Relaxed point defects in Bi7Ta3O18 (P1)

Each is one defect in a periodic cell, named by the atoms that it adds and removes. Nearby atoms may have rearranged, and its site needn't be the most stable one. Unless it was free, the lattice is the bulk crystal's, which may come from another functional.

Ta in place of one O atom (Bi28O71Ta13, charge +6, atomic moments summing to 0.6 μB), loosely relaxed in r2SCAN:
112
Lattice="-6.6452 -7.6147 0.0371 -6.6654 7.6114 0.032 1.1461 3.792 -16.2097" pbc="T T T"
Bi -8.931 1.83 -16.13
Bi -2.249 5.637 -16.088
Bi -12.073 3.742 -15.943
Bi -1.578 1.656 -15.828
Bi -5.644 4.023 -15.803
O -4.172 1.679 -15.579
O -4.385 -1.746 -15.361
O -7.303 -0.181 -15.387
O -4.381 5.961 -15.295
O -4.327 9.171 -15.296
O -7.921 3.862 -15.199
O -1.131 3.685 -15.116
O -6.987 7.598 -15.096
O -2.268 5.977 -13.755
O -2.226 1.46 -13.666
O -8.868 1.6 -13.72
O -3.863 3.779 -13.686
O -8.935 5.972 -13.731
O -10.512 3.774 -13.628
O -6.147 2.218 -13.393
Bi -7.336 -0.007 -13.264
Ta -4.195 1.873 -13.347
Ta -4.239 -1.931 -13.245
O -4.718 -0.021 -13.242
Ta -10.938 1.857 -13.181
O -6.149 5.292 -13.199
Ta -4.226 5.688 -13.184
O -6.144 -2.311 -13.141
Bi -7.882 3.649 -13.071
O -6.134 9.894 -13.098
Bi -1.115 3.803 -12.999
Bi -7.405 7.344 -13.047
O -4.661 7.573 -12.974
O -3.793 2.068 -11.487
O -3.744 -2.056 -11.409
O -10.322 2.114 -11.376
O -3.716 5.458 -11.375
O -1.231 2.306 -9.877
Bi -6.189 -3.789 -9.768
O -2.689 0.025 -9.781
Bi -6.235 3.881 -9.762
O -7.883 5.39 -9.787
O -7.853 -2.255 -9.715
O -9.316 0.015 -9.734
Ta -3.092 1.934 -9.663
O -7.851 2.284 -9.741
Ta -3.082 -1.882 -9.582
Bi -6.632 0.035 -9.635
Bi -6.609 7.641 -9.603
Ta -9.72 1.933 -9.543
Ta -3.069 5.728 -9.55
O -5.128 -1.596 -9.088
O -5.111 1.638 -9.124
O -10.108 3.827 -9.128
O -3.46 3.816 -9.148
O -5.111 6.041 -9.062
O -11.761 1.629 -9.045
O -6.254 -3.814 -7.664
O -6.318 3.888 -7.667
O -6.813 0 -7.554
O -2.995 1.673 -7.575
O -9.671 -1.611 -7.472
O -3.053 -1.624 -7.529
O -9.68 1.669 -7.472
O -6.882 7.672 -7.537
Bi -5.265 -1.834 -6.851
Bi -5.188 1.991 -6.899
Bi -11.894 1.883 -6.771
Bi -5.146 5.704 -6.78
Bi -2.02 3.808 -6.663
Bi -8.78 3.842 -6.448
Bi -2.096 0.023 -6.279
Bi -8.731 0.082 -6.159
O -4.089 3.842 -5.877
O -4.205 -3.855 -5.772
O -4.323 0.134 -5.653
O -10.863 -0.006 -5.399
O -1.339 2.237 -5.208
O -7.955 -2.281 -5.074
O -8.305 2.253 -4.961
O -8.589 5.346 -4.817
O -7.396 0.003 -3.605
Bi -4.177 -4.006 -3.503
O -1.032 -0.041 -3.519
Bi -4.73 0.383 -3.542
O -5.819 -5.482 -3.408
Ta -1.139 1.893 -3.335
O -5.887 2.269 -3.334
Bi -4.242 3.854 -3.307
O -6.06 5.302 -3.257
Ta -7.818 -1.919 -3.223
Bi -11.333 -0.045 -3.208
O -5.754 -2.36 -3.14
O -3.127 1.754 -3.094
Ta -7.872 1.871 -3.099
Ta -7.906 5.65 -3.035
O -9.646 -1.578 -2.773
O -9.781 1.466 -2.731
O -8.039 -3.828 -2.649
O -8.223 3.738 -2.581
O -3.365 -1.745 -2.303
Ta -5.098 -1.747 -1.326
O -7.084 -1.467 -1.272
O -7.502 -6.098 -1.194
O -7.632 1.582 -1.076
O -4.215 3.744 -1.058
O -7.593 5.968 -1.02
O -4.838 0.097 -0.925
O -11.198 -0.054 -0.727
Bi -6.714 -4.222 -0.454
Bi -6.444 3.742 -0.413
Bi -10.057 1.74 -0.023

Ta in place of one O atom (Bi28O71Ta13, charge -2, atomic moments summing to 0.8 μB), loosely relaxed in r2SCAN:
112
Lattice="-6.6452 -7.6147 0.0371 -6.6654 7.6114 0.032 1.1461 3.792 -16.2097" pbc="T T T"
Bi -5.763 4.095 -15.969
Bi -1.586 1.763 -15.864
Bi -8.982 1.944 -15.898
Bi -2.264 5.744 -15.754
O -5.159 -1.805 -15.074
O -4.919 1.695 -15.149
O -4.548 9.213 -15.131
O -7.778 3.742 -15.009
O -4.849 6.058 -15.038
O -7.606 -0.088 -14.911
O -1.124 4.109 -14.849
O -7.126 7.798 -14.71
O -2.568 1.635 -13.644
O -9.15 1.713 -13.552
O -10.844 3.823 -13.57
O -4.329 3.868 -13.622
O -9.313 6.091 -13.522
O -2.586 6.078 -13.478
Ta -4.6 -1.879 -13.224
Ta -4.593 1.949 -13.185
Ta -11.226 1.942 -13.052
Ta -4.623 5.758 -13.023
O -4.956 0.035 -12.905
Bi -7.787 0.12 -12.854
Bi -8.155 3.888 -12.946
O 0.279 2.388 -12.771
Bi -1.384 3.949 -12.792
Bi -7.959 7.615 -12.832
O -6.443 2.303 -12.706
O -6.477 5.422 -12.676
O -4.844 7.664 -12.707
O -6.4 -2.218 -12.488
O -3.858 2.165 -11.354
O -3.851 -2.215 -11.324
O -10.428 2.216 -11.304
O -3.876 5.361 -11.289
Bi -6.225 -3.824 -9.759
O -9.43 -0.03 -9.846
O -2.789 -0.027 -9.846
O -1.29 2.292 -9.849
O -7.94 -2.337 -9.726
O -7.913 2.239 -9.687
Bi -6.188 3.806 -9.723
O -7.936 5.266 -9.72
Ta -3.144 -1.943 -9.612
Bi -6.597 0.016 -9.561
Ta -3.135 1.883 -9.58
Ta -9.807 1.874 -9.495
Ta -3.159 5.698 -9.484
Bi -6.549 7.557 -9.519
O -3.525 3.778 -9.053
O -5.17 -1.643 -9.035
O -11.788 1.555 -9.037
O -5.142 1.562 -9.021
O -10.168 3.769 -9.029
O -5.161 5.962 -9.045
O -6.355 -3.86 -7.651
O -3.028 -1.618 -7.55
O -2.942 1.61 -7.557
O -6.291 3.73 -7.615
O -9.582 -1.597 -7.486
O -6.856 0.043 -7.488
O -9.631 1.535 -7.482
O -6.875 7.583 -7.461
Bi -8.563 3.758 -6.79
Bi -1.984 3.777 -6.773
Bi -5.182 -1.975 -6.743
Bi -5.317 1.883 -6.617
Bi -11.945 1.95 -6.47
Bi -2.053 -0.037 -6.286
Bi -5.302 5.618 -6.322
Bi -8.72 0.018 -6.189
O -10.714 3.8 -5.963
O -3.989 3.767 -5.721
O -10.96 -0.067 -5.46
O -4.384 -0.1 -5.508
O -7.52 2.171 -5.476
O -0.96 2.222 -5.545
O -7.614 5.338 -5.525
O -7.533 -2.356 -5.232
O -7.053 7.572 -4.055
O -5.429 -5.403 -4.019
O -5.451 5.351 -3.964
O -6.999 -0.083 -3.716
O -5.458 2.169 -3.715
Ta -0.747 1.85 -3.605
O -9.323 1.469 -3.534
Ta -7.456 5.694 -3.485
Ta -7.552 -1.935 -3.354
O -2.656 -1.525 -3.393
O -2.646 1.495 -3.417
Ta -7.408 1.856 -3.42
Bi -10.493 3.695 -3.363
Bi -4.311 0.032 -3.34
Bi -4.004 3.776 -3.308
O -9.394 -1.548 -3.205
Bi -11.044 0.045 -3.243
O -7.766 3.772 -3.146
O -7.792 -3.901 -2.966
O -5.514 -2.326 -2.859
O -6.773 -6.24 -1.754
O -6.901 5.995 -1.699
O -7.177 1.667 -1.49
O -7.384 -1.574 -1.275
O -4.537 3.845 -1.051
Ta -5.49 -2.267 -0.806
O -4.751 -0.487 -0.809
O -11.153 -0.232 -0.684
Bi -10.525 2.909 -0.483
Bi -7.385 -4.466 -0.444
Bi -6.638 3.828 -0.292
Bi -13.156 -0.118 -0.011

Ta in place of one O atom (Bi28O71Ta13, charge -4, atomic moments summing to 0.7 μB), loosely relaxed in r2SCAN:
112
Lattice="-6.6452 -7.6147 0.0371 -6.6654 7.6114 0.032 1.1461 3.792 -16.2097" pbc="T T T"
Bi -5.858 4.143 -16.059
Bi -8.989 1.933 -15.876
Bi -2.274 5.746 -15.765
O -5.153 -1.83 -15.069
O -4.905 1.694 -15.103
O -4.556 9.223 -15.118
O -4.764 6.032 -15.041
O -7.557 -0.096 -14.906
O -7.947 3.67 -14.949
O -1.108 4.085 -14.921
O -7.08 7.7 -14.731
O -4.279 3.831 -13.552
O -9.17 1.628 -13.494
O -2.624 1.598 -13.46
O -10.847 3.79 -13.522
O -2.563 6.044 -13.499
O -9.335 6.081 -13.507
Ta -4.599 -1.903 -13.226
Ta -4.565 1.922 -13.16
Ta -11.223 1.907 -13.038
Ta -4.61 5.726 -13.049
O -4.996 0.002 -12.871
Bi -8.161 3.809 -12.893
Bi -1.402 3.863 -12.88
Bi -7.926 7.604 -12.888
Bi -7.739 0.076 -12.844
O 0.271 2.327 -12.766
O -6.473 2.262 -12.685
O -6.44 5.332 -12.689
O -4.839 7.631 -12.678
O -6.396 -2.29 -12.485
O -3.85 -2.219 -11.3
O -10.446 2.216 -11.275
O -3.97 2.188 -11.255
O -3.828 5.371 -11.291
O -1.304 2.306 -9.865
Bi -6.251 -3.79 -9.778
O -9.408 -0.019 -9.823
O -2.79 -0.016 -9.828
O -7.929 -2.314 -9.705
O -7.91 2.243 -9.683
Bi -6.202 3.79 -9.733
O -7.928 5.279 -9.708
Ta -3.144 -1.932 -9.602
Ta -3.147 1.895 -9.558
Bi -6.606 0.024 -9.547
Ta -9.821 1.878 -9.478
Ta -3.167 5.706 -9.496
Bi -6.561 7.571 -9.532
O -5.156 5.983 -9.072
O -5.168 -1.639 -9.029
O -11.777 1.542 -9.027
O -5.149 1.559 -8.959
O -10.144 3.776 -9.01
O -3.51 3.797 -9.017
O -6.361 -3.851 -7.663
O -6.298 3.729 -7.626
O -9.586 -1.58 -7.477
O -3.032 -1.606 -7.537
O -6.875 0.013 -7.482
O -9.615 1.55 -7.466
O -2.933 1.624 -7.539
O -6.897 7.599 -7.479
Bi -8.568 3.767 -6.794
Bi -1.978 3.804 -6.765
Bi -5.19 -1.966 -6.724
Bi -5.299 1.908 -6.595
Bi -11.951 1.968 -6.44
Bi -2.05 -0.031 -6.271
Bi -5.271 5.622 -6.346
Bi -8.725 0.019 -6.17
O -10.723 3.808 -5.983
O -4.003 3.753 -5.773
O -7.573 5.365 -5.575
O -10.962 -0.052 -5.474
O -4.389 -0.105 -5.478
O -7.487 2.189 -5.497
O -0.966 2.241 -5.548
O -7.517 -2.333 -5.204
O -5.432 -5.372 -4.052
O -7.02 7.602 -4.101
O -5.408 5.359 -4.029
O -6.979 -0.066 -3.7
O -5.442 2.163 -3.685
O -9.313 1.47 -3.618
Ta -0.738 1.862 -3.604
O -2.591 -1.473 -3.465
Ta -7.408 5.704 -3.539
O -2.633 1.512 -3.408
Ta -7.402 1.875 -3.446
Ta -7.537 -1.911 -3.302
Bi -4.295 0.021 -3.298
Bi -10.496 3.685 -3.292
Bi -3.989 3.775 -3.258
O -9.392 -1.525 -3.216
Bi -11.034 0.048 -3.235
O -7.748 3.796 -3.206
O -7.771 -3.885 -2.958
O -5.516 -2.288 -2.8
O -6.749 -6.234 -1.774
O -6.763 6.016 -1.798
O -7.298 1.727 -1.517
O -7.451 -1.53 -1.251
O -4.507 3.812 -1.099
O -5.108 -0.217 -0.792
Ta -5.433 -2.21 -0.726
O -11.148 -0.268 -0.72
Bi -7.323 -4.415 -0.443
Bi -10.486 2.839 -0.448
Bi -6.71 3.851 -0.242
Bi -2.729 -2.036 -0.122
Bi -6.529 7.47 -0.091

Ta in place of one Bi atom (Bi27O72Ta13, charge +2), loosely relaxed in r2SCAN:
112
Lattice="-6.6452 -7.6147 0.0371 -6.6654 7.6114 0.032 1.1461 3.792 -16.2097" pbc="T T T"
Bi -2.354 1.874 -16.034
Bi -2.347 5.698 -16.008
Bi -9.045 1.894 -15.935
Bi -9.033 5.674 -15.929
O -4.483 -1.617 -15.223
O -7.342 -0.039 -15.184
O -4.471 1.654 -15.242
O -4.477 5.943 -15.23
O -7.358 7.594 -15.213
O -4.495 9.171 -15.209
O -7.93 3.792 -15.077
O -1.283 3.81 -15.142
O -2.392 1.595 -13.706
O -9.065 5.977 -13.661
O -2.399 5.989 -13.675
O -9.062 1.599 -13.621
O -10.731 3.78 -13.598
O -4.028 3.797 -13.598
Ta -4.414 1.896 -13.173
Ta -4.433 5.685 -13.199
Bi -7.59 7.607 -13.152
Ta -4.424 -1.936 -13.144
Bi -7.558 -0.029 -13.12
Ta -11.094 1.889 -13.129
O -6.302 -2.281 -12.978
O -6.289 2.258 -12.998
Bi -7.94 3.785 -12.975
Bi -1.326 3.784 -13.039
O -6.295 5.319 -13.017
O -6.324 9.852 -13.033
O -4.796 -0.015 -12.944
O -4.813 7.594 -12.928
O -3.763 -2.196 -11.373
O -3.745 2.165 -11.387
O -10.497 2.132 -11.283
O -3.8 5.468 -11.337
O -2.744 -0.007 -9.952
O -7.984 2.273 -9.674
O -1.272 2.285 -9.726
O -7.939 5.306 -9.705
Bi -6.278 -3.721 -9.629
O -7.977 -2.283 -9.616
O -9.508 -0.005 -9.601
Bi -6.283 3.749 -9.642
Ta -3.151 -1.868 -9.523
Bi -6.576 -0.003 -9.455
Ta -9.853 1.908 -9.484
Ta -3.16 1.866 -9.544
Ta -3.22 5.703 -9.532
Bi -6.693 7.625 -9.496
O -5.146 -1.613 -9.081
O -5.143 1.598 -9.083
O -10.161 3.824 -8.96
O -3.503 3.776 -9.002
O -5.197 5.999 -8.95
O -11.838 1.58 -8.888
O -2.857 -1.41 -7.586
O -2.866 1.397 -7.589
O -6.404 -3.744 -7.518
O -6.437 3.706 -7.537
O -9.722 -1.739 -7.376
O -6.889 0.039 -7.375
O -9.707 1.745 -7.382
O -7.036 7.626 -7.421
Bi -8.819 3.769 -6.753
Bi -2.184 3.862 -6.804
Bi -11.983 1.88 -6.579
Bi -5.326 5.716 -6.57
Ta -2.163 0.009 -6.366
Bi -5.496 -2.031 -6.27
Bi -5.525 2.006 -6.319
Bi -8.716 0 -6.111
O -4.154 -3.832 -5.803
O -4.168 3.842 -5.814
O -7.676 -2.243 -5.497
O -11.119 -0.018 -5.527
O -7.663 2.248 -5.497
O -3.821 -0.021 -5.377
O -1.371 1.527 -5.276
O -8.029 6.073 -5.254
O -7.195 -0.006 -4.007
O -5.575 -2.25 -3.916
O -5.579 2.226 -3.901
O -5.654 5.376 -3.768
O -5.642 -5.385 -3.707
Ta -7.549 -1.895 -3.401
O -9.444 -1.566 -3.411
O -9.446 1.552 -3.44
Ta -7.546 1.883 -3.402
Bi -4.097 3.851 -3.353
Bi -4.08 -3.862 -3.346
Bi -11.16 -0.003 -3.307
Ta -0.943 1.841 -3.326
Ta -7.605 5.761 -3.307
O -6.993 7.607 -3.298
Bi -4.345 0 -3.187
O -7.842 -3.818 -3.082
O -7.845 3.807 -3.076
O -2.815 -1.546 -2.9
O -2.824 1.539 -2.894
O -7.119 -1.519 -1.577
O -7.138 1.51 -1.57
O -7.207 -5.919 -1.304
O -7.198 5.901 -1.322
O -4.455 -3.831 -1.101
O -4.472 3.877 -1.117
O -4.55 0.001 -0.688
O -11.229 -0.021 -0.635
Bi -6.608 -3.86 -0.356
Bi -6.627 3.847 -0.385
Bi -6.621 -0.014 -0.006
Bi -0.017 -0.004 -0.02

Bi in place of one O atom (Bi29O71Ta12, charge +1), relaxed in r2SCAN:
112
Lattice="-6.6452 -7.6147 0.0371 -6.6654 7.6114 0.032 1.1461 3.792 -16.2097" pbc="T T T"
Bi -5.407 3.78 -16.105
Bi -8.843 5.711 -16.067
Bi -2.268 5.699 -16.064
Bi -8.899 1.893 -16.044
Bi -2.267 1.876 -15.989
O -4.276 -1.619 -15.363
O -7.273 0.001 -15.415
O -4.405 1.606 -15.28
O -4.398 5.984 -15.289
O -4.401 9.226 -15.331
O -1.167 3.776 -15.208
O -7.216 7.631 -15.229
O -7.783 3.778 -15.121
O -2.291 5.98 -13.769
O -8.973 1.59 -13.731
O -2.322 1.587 -13.694
O -10.543 3.78 -13.676
O -3.976 3.789 -13.667
O -8.913 6.001 -13.737
O -6.114 -2.319 -13.485
Ta -4.227 -1.924 -13.33
Bi -7.4 0.036 -13.297
Ta -10.972 1.891 -13.225
Ta -4.306 1.896 -13.163
Ta -4.299 5.688 -13.199
Bi -7.412 7.629 -13.176
O -6.211 2.244 -13.096
Bi -1.107 3.882 -13.119
O -6.217 9.865 -13.145
O -4.735 -0.026 -13.044
Bi -7.827 3.79 -13.028
O -6.191 5.338 -13.022
O -4.745 7.601 -13.047
O -3.759 -2.117 -11.464
O -10.457 2.141 -11.414
O -3.811 2.118 -11.356
O -3.655 5.498 -11.424
Bi -6.256 -1.413 -10.61
O -9.6 0.041 -9.761
O -3.183 -0.043 -9.778
O -8.192 2.5 -9.663
Bi -6.207 3.891 -9.593
Bi -6.406 -4.172 -9.45
Ta -3.272 -1.967 -9.5
Ta -10.034 1.923 -9.523
O -8.111 5.368 -9.544
Ta -3.3 5.748 -9.482
Bi -6.831 7.522 -9.503
O -8.048 -2.273 -9.447
Ta -3.419 1.839 -9.418
O -1.519 2.107 -9.443
O -11.994 1.507 -9.166
O -10.601 3.816 -9.181
O -3.736 3.824 -9.168
O -5.289 6.015 -9.231
O -5.413 1.784 -9.069
Bi -7.176 0.563 -8.825
O -3.475 -1.623 -7.586
O -9.907 1.654 -7.504
O -6.349 3.899 -7.492
O -3.232 6.008 -7.483
O -6.312 -3.837 -7.374
O -3.299 1.561 -7.428
O -6.942 7.519 -7.443
O -6.341 -0.175 -6.903
Bi -8.643 3.725 -6.673
Bi -2.085 3.812 -6.695
Bi -11.854 1.921 -6.259
Bi -5.401 5.612 -6.29
Bi -5.302 -1.932 -6.169
Bi -2.102 0.056 -6.202
Bi -8.783 -0.098 -6.115
Bi -5.315 1.828 -6.144
O -4.073 3.876 -5.701
O -10.582 3.593 -5.594
O -7.978 -2.241 -5.276
O -10.835 0.017 -5.287
O -7.844 2.205 -5.325
O -1.451 2.178 -5.313
O -7.87 5.311 -5.323
O -4.239 0.008 -5.243
O -0.651 -0.012 -3.952
O -5.653 -5.363 -3.88
O -7.364 -0.026 -3.85
O -5.607 5.37 -3.851
O -5.603 2.181 -3.786
O -5.653 -2.249 -3.713
Ta -0.943 1.871 -3.366
Ta -7.595 5.707 -3.356
Bi -4.015 -3.855 -3.308
Ta -7.588 -1.905 -3.28
Ta -7.584 1.874 -3.311
Bi -4.015 3.833 -3.32
O -2.819 -1.571 -3.071
Bi -11.111 -0.023 -3.094
Bi -4.417 -0.006 -3.053
O -9.529 -1.581 -2.954
O -9.505 1.559 -3.008
O -7.883 -3.827 -2.896
O -2.815 1.506 -2.899
O -7.859 3.789 -2.903
O -6.966 -6.078 -1.512
O -7.063 1.516 -1.477
O -7.007 6.079 -1.526
O -7.123 -1.552 -1.424
O -4.28 -3.823 -1.056
O -4.376 3.824 -1.096
O -11.081 0.029 -0.627
O -4.467 -0.028 -0.605
Bi -6.478 -3.797 -0.433
Bi -6.516 3.813 -0.404
Bi -13.185 0.008 0.059

Bi in place of one O atom (Bi29O71Ta12, charge +3), loosely relaxed in r2SCAN:
112
Lattice="-6.6452 -7.6147 0.0371 -6.6654 7.6114 0.032 1.1461 3.792 -16.2097" pbc="T T T"
Bi -5.561 3.939 -16.092
Bi -9.09 1.885 -15.855
Bi -9.219 5.679 -15.778
Bi -2.583 5.816 -15.804
Bi -2.095 2.232 -15.536
O -4.793 -1.698 -15.211
O -4.3 1.754 -15.156
O -4.626 9.247 -15.17
O -4.737 6.027 -15.149
O -7.437 0.333 -14.956
O -8.015 4.04 -15.007
O -7.437 7.809 -15.047
O -1.316 4.096 -14.756
O -9.206 1.786 -13.593
O -10.951 3.883 -13.552
O -9.259 6.114 -13.635
O -2.645 6.297 -13.551
O -4.226 3.936 -13.546
O -2.415 1.84 -13.416
Ta -4.619 -1.84 -13.09
Ta -11.237 1.997 -13.053
Ta -4.533 1.995 -13.139
O -6.415 2.403 -12.956
Ta -4.561 5.789 -13.022
Bi -7.625 7.647 -12.972
O -4.934 0.093 -12.943
Bi -7.741 0.208 -12.922
Bi -8.068 3.917 -12.873
O -5.091 7.709 -12.869
O 0.22 2.409 -12.805
O -6.482 5.476 -12.824
O -6.461 -2.097 -12.704
Bi -1.405 3.928 -12.645
O -3.849 -2.124 -11.357
O -10.486 2.136 -11.312
O -3.939 2.173 -11.315
O -3.907 5.483 -11.286
O -2.784 -0.033 -9.854
O -9.411 -0.035 -9.817
O -1.311 2.304 -9.826
Bi -6.17 -3.867 -9.709
O -7.941 -2.365 -9.717
O -7.914 2.263 -9.727
Bi -6.089 3.805 -9.674
O -7.928 5.282 -9.681
Ta -3.116 -1.938 -9.545
Bi -6.586 -0.04 -9.52
Ta -9.751 1.863 -9.497
Ta -3.132 1.857 -9.545
Bi -6.561 7.503 -9.536
Ta -3.133 5.704 -9.441
O -10.21 3.769 -9.098
O -3.578 3.773 -9.082
O -5.174 -1.67 -9.011
O -11.815 1.547 -8.998
O -5.162 1.547 -8.984
O -5.177 5.941 -9.012
O -6.286 -3.903 -7.61
O -6.266 3.704 -7.578
O -9.587 -1.62 -7.474
O -3.04 -1.619 -7.547
O -9.626 1.533 -7.517
O -2.972 1.568 -7.54
O -6.847 7.667 -7.453
O -6.776 -0.06 -7.416
Bi -8.479 3.72 -6.782
Bi -1.969 3.742 -6.792
Bi -5.208 -1.95 -6.702
Bi -12.023 1.774 -6.68
Bi -5.283 1.823 -6.627
Bi -5.274 5.542 -6.301
Bi -2.054 -0.06 -6.247
Bi -8.718 0.015 -6.183
O -3.924 3.75 -5.653
O -10.538 3.767 -5.706
O -10.981 -0.109 -5.453
O -4.377 -0.111 -5.517
O -7.554 2.181 -5.455
O -0.909 2.19 -5.54
O -7.579 5.311 -5.504
O -7.647 -2.343 -5.365
O -7.027 7.532 -3.977
O -5.462 5.304 -3.918
O -5.448 -5.478 -3.785
O -7.085 -0.095 -3.821
O -5.483 2.111 -3.656
Ta -0.78 1.822 -3.603
Bi -10.475 3.543 -3.645
O -5.547 -2.441 -3.468
Ta -7.559 -1.976 -3.498
O -2.669 -1.584 -3.491
O -2.689 1.441 -3.525
O -9.385 1.478 -3.527
Ta -7.476 5.651 -3.477
Bi -4.32 -0.017 -3.366
Ta -7.415 1.817 -3.41
Bi -3.989 3.735 -3.35
Bi -11.085 -0.046 -3.305
O -9.398 -1.624 -3.182
O -7.784 3.738 -3.078
O -7.828 -3.927 -2.953
O -7.029 -6.294 -1.658
O -6.986 5.95 -1.599
O -7.267 1.567 -1.467
O -7.078 -1.557 -1.439
Bi -5.262 -2.674 -1.256
O -4.541 3.869 -0.916
O -11.271 0.055 -0.457
O -4.598 0.171 -0.484
Bi -7.41 -4.474 -0.409
Bi -6.72 3.843 -0.351
Bi -6.681 7.472 -0.018

Bi in place of one O atom (Bi29O71Ta12, charge +5), loosely relaxed in r2SCAN:
112
Lattice="-6.6452 -7.6147 0.0371 -6.6654 7.6114 0.032 1.1461 3.792 -16.2097" pbc="T T T"
Bi -5.56 11.327 -16.167
Bi -5.609 3.892 -16.103
Bi -9.133 1.834 -15.964
Bi -2.441 5.645 -15.956
Bi -9.055 5.579 -15.823
Bi -1.895 1.76 -15.372
O -7.389 -0.199 -15.281
O -4.587 5.851 -15.253
O -4.584 -1.733 -15.212
O -4.146 1.492 -15.174
O -4.56 9.195 -15.197
O -7.948 3.887 -15.074
O -7.258 7.567 -14.941
O -1.299 3.771 -14.838
O -9.062 1.577 -13.701
O -2.503 6.091 -13.735
O -10.798 3.757 -13.573
O -4.098 3.764 -13.585
O -9.115 5.928 -13.623
O -2.308 1.566 -13.315
Ta -4.446 1.845 -13.202
O -6.352 2.186 -13.204
Ta -4.495 -1.973 -13.099
Bi -7.567 -0.035 -13.143
Ta -11.149 1.859 -13.098
Ta -4.396 5.639 -13.103
O -4.917 -0.056 -12.99
Bi -7.984 3.666 -12.942
O -6.336 5.275 -12.902
Bi -7.468 7.305 -12.87
O -4.942 7.55 -12.933
O -6.363 -2.293 -12.843
O -6.33 9.869 -12.816
Bi -1.309 3.74 -12.71
O -10.377 2.08 -11.367
O -3.958 2.106 -11.351
O -3.696 5.449 -11.376
O -3.819 -2.136 -11.34
O -1.325 2.367 -9.882
O -9.37 -0.003 -9.767
O -2.767 0.014 -9.806
Bi -6.207 -3.754 -9.711
O -7.898 2.285 -9.731
Bi -6.155 3.915 -9.689
O -7.928 5.358 -9.707
O -7.926 -2.284 -9.585
Ta -3.142 1.927 -9.59
Bi -6.613 7.6 -9.561
Ta -3.118 -1.883 -9.524
Bi -6.65 0.009 -9.548
Ta -9.74 1.916 -9.523
Ta -3.163 5.748 -9.452
O -5.181 6.018 -9.184
O -10.18 3.809 -9.102
O -3.605 3.82 -9.118
O -5.184 -1.619 -9.015
O -11.818 1.611 -9.042
O -5.172 1.579 -9.007
O -6.302 -3.861 -7.616
O -6.328 3.822 -7.586
O -3.053 -1.587 -7.523
O -9.681 1.593 -7.513
O -3.01 1.683 -7.545
O -6.885 7.684 -7.488
O -9.753 -1.578 -7.43
O -6.827 0.021 -7.446
Bi -11.965 1.842 -6.781
Bi -5.248 1.914 -6.805
Bi -5.273 -1.877 -6.718
Bi -8.571 3.813 -6.71
Bi -1.968 3.836 -6.735
Bi -2.071 0 -6.277
Bi -5.221 5.658 -6.295
Bi -8.743 0.078 -6.177
O -10.73 3.702 -5.803
O -4.37 0.024 -5.664
O -3.957 3.899 -5.648
O -10.983 -0.046 -5.385
O -0.97 2.346 -5.376
O -7.737 -2.232 -5.3
O -7.832 2.295 -5.287
O -8.066 5.407 -5.235
O -5.669 5.425 -3.941
O -7.164 0.036 -3.768
O -0.635 0.047 -3.76
Bi -10.611 3.524 -3.716
O -5.559 -2.245 -3.614
O -5.645 2.298 -3.564
Bi -4.531 0.362 -3.55
O -2.882 1.743 -3.469
Ta -0.93 1.965 -3.494
O -5.6 -5.399 -3.42
Ta -7.627 -1.884 -3.408
Bi -4.088 3.891 -3.354
O -9.55 1.53 -3.321
Ta -7.611 1.911 -3.335
Ta -7.691 5.738 -3.309
Bi -11.214 -0.043 -3.223
O -9.459 -1.481 -3.064
O -2.855 -1.47 -2.866
O -7.903 3.813 -2.867
O -7.895 -3.773 -2.838
Bi -4.795 -2.027 -1.603
O -6.971 -1.579 -1.459
O -6.923 5.976 -1.495
O -7.425 1.559 -1.355
O -7.447 -6.015 -1.315
O -4.705 -0.008 -0.866
O -4.45 3.743 -0.885
O -11.25 0.017 -0.494
Bi -6.63 3.753 -0.361
Bi -6.852 -4.164 -0.332
